Relaxed structures: LaCu5

In LaCu5, every Cu atom was replaced by Li, Pd or Au. Each began in the structure of LaCu5, and the atoms and the lattice relaxed within its symmetry.

LaCu5 (F-43m), relaxed in vdW-DF-cx (VASP):
{"group": "F-43m", "cell": {"a": 7.117}, "sites": [["Cu", "4c", 0.25, 0.25, 0.25], ["Cu", "16e", 0.1228, 0.1228, 0.6228], ["La", "4a", 0, 0, 0]]}

LaCu5 (F-43m), relaxed in OFR2 (VASP):
{"group": "F-43m", "cell": {"a": 7.091}, "sites": [["Cu", "4c", 0.25, 0.25, 0.25], ["Cu", "16e", 0.1227, 0.1227, 0.6227], ["La", "4a", 0, 0, 0]]}

LaCu5 (F-43m), relaxed in vdW-DF-C09 (SIESTA):
{"group": "F-43m", "cell": {"a": 7.039}, "sites": [["Cu", "4c", 0.25, 0.25, 0.25], ["Cu", "16e", 0.1229, 0.1229, 0.6229], ["La", "4a", 0, 0, 0]]}

LaLi5 (F-43m), relaxed in vdW-DF-cx (VASP):
{"group": "F-43m", "cell": {"a": 8.217}, "sites": [["La", "4a", 0, 0, 0], ["Li", "4c", 0.25, 0.25, 0.25], ["Li", "16e", 0.1229, 0.1229, 0.6229]]}

LaPd5 (F-43m), relaxed in PBEsol (our DFT code):
{"group": "F-43m", "cell": {"a": 7.483}, "sites": [["La", "4a", 0, 0, 0], ["Pd", "4c", 0.25, 0.25, 0.25], ["Pd", "16e", 0.1245, 0.1245, 0.6245]]}

LaPd5 (F-43m), relaxed in vdW-DF-cx (VASP):
{"group": "F-43m", "cell": {"a": 7.497}, "sites": [["La", "4a", 0, 0, 0], ["Pd", "4c", 0.25, 0.25, 0.25], ["Pd", "16e", 0.1245, 0.1245, 0.6245]]}

LaPd5 (F-43m), relaxed in r2SCAN+SOC (our DFT code):
{"group": "F-43m", "cell": {"a": 7.561}, "sites": [["La", "4a", 0, 0, 0], ["Pd", "4c", 0.25, 0.25, 0.25], ["Pd", "16e", 0.1245, 0.1245, 0.6245]]}

LaPd5 (F-43m), relaxed in HSE06 (our DFT code):
{"group": "F-43m", "cell": {"a": 7.571}, "sites": [["La", "4a", 0, 0, 0], ["Pd", "4c", 0.25, 0.25, 0.25], ["Pd", "16e", 0.1246, 0.1246, 0.6246]]}

LaAu5 (F-43m), relaxed in PBEsol (our DFT code):
{"group": "F-43m", "cell": {"a": 7.793}, "sites": [["Au", "4c", 0.25, 0.25, 0.25], ["Au", "16e", 0.1244, 0.1244, 0.6244], ["La", "4a", 0, 0, 0]]}

LaAu5 (F-43m), relaxed in vdW-DF-cx (VASP):
{"group": "F-43m", "cell": {"a": 7.812}, "sites": [["Au", "4c", 0.25, 0.25, 0.25], ["Au", "16e", 0.1244, 0.1244, 0.6244], ["La", "4a", 0, 0, 0]]}

LaAu5 (F-43m), relaxed in r2SCAN+SOC (our DFT code):
{"group": "F-43m", "cell": {"a": 7.857}, "sites": [["Au", "4c", 0.25, 0.25, 0.25], ["Au", "16e", 0.1243, 0.1243, 0.6243], ["La", "4a", 0, 0, 0]]}

LaAu5 (F-43m), relaxed in OFR2 (VASP):
{"group": "F-43m", "cell": {"a": 7.814}, "sites": [["Au", "4c", 0.25, 0.25, 0.25], ["Au", "16e", 0.1244, 0.1244, 0.6244], ["La", "4a", 0, 0, 0]]}

LaAu5 (F-43m), relaxed in HSE06 (our DFT code):
{"group": "F-43m", "cell": {"a": 7.88}, "sites": [["Au", "4c", 0.25, 0.25, 0.25], ["Au", "16e", 0.1243, 0.1243, 0.6243], ["La", "4a", 0, 0, 0]]}

LaAu5 (F-43m), relaxed in vdW-DF-C09 (SIESTA):
{"group": "F-43m", "cell": {"a": 7.783}, "sites": [["Au", "4c", 0.25, 0.25, 0.25], ["Au", "16e", 0.1245, 0.1245, 0.6245], ["La", "4a", 0, 0, 0]]}

LaPd5 (F-43m), held on the lattice of LaCu5, relaxed in r2SCAN (our DFT code):
{"group": "F-43m", "cell": {"a": 7.142}, "sites": [["La", "4a", 0, 0, 0], ["Pd", "4c", 0.25, 0.25, 0.25], ["Pd", "16e", 0.1245, 0.1245, 0.6245]]}

LaPd5 (F-43m), held on the lattice of LaCu5, relaxed in PBEsol (our DFT code):
{"group": "F-43m", "cell": {"a": 7.081}, "sites": [["La", "4a", 0, 0, 0], ["Pd", "4c", 0.25, 0.25, 0.25], ["Pd", "16e", 0.1245, 0.1245, 0.6245]]}

LaPd5 (F-43m), held on the lattice of LaCu5, relaxed in vdW-DF-cx (VASP):
{"group": "F-43m", "cell": {"a": 7.117}, "sites": [["La", "4a", 0, 0, 0], ["Pd", "4c", 0.25, 0.25, 0.25], ["Pd", "16e", 0.1245, 0.1245, 0.6245]]}

LaPd5 (F-43m), held on the lattice of LaCu5, relaxed in r2SCAN+SOC (our DFT code):
{"group": "F-43m", "cell": {"a": 7.141}, "sites": [["La", "4a", 0, 0, 0], ["Pd", "4c", 0.25, 0.25, 0.25], ["Pd", "16e", 0.1245, 0.1245, 0.6245]]}

LaPd5 (F-43m), held on the lattice of LaCu5, relaxed in HSE06 (our DFT code):
{"group": "F-43m", "cell": {"a": 7.234}, "sites": [["La", "4a", 0, 0, 0], ["Pd", "4c", 0.25, 0.25, 0.25], ["Pd", "16e", 0.1246, 0.1246, 0.6246]]}
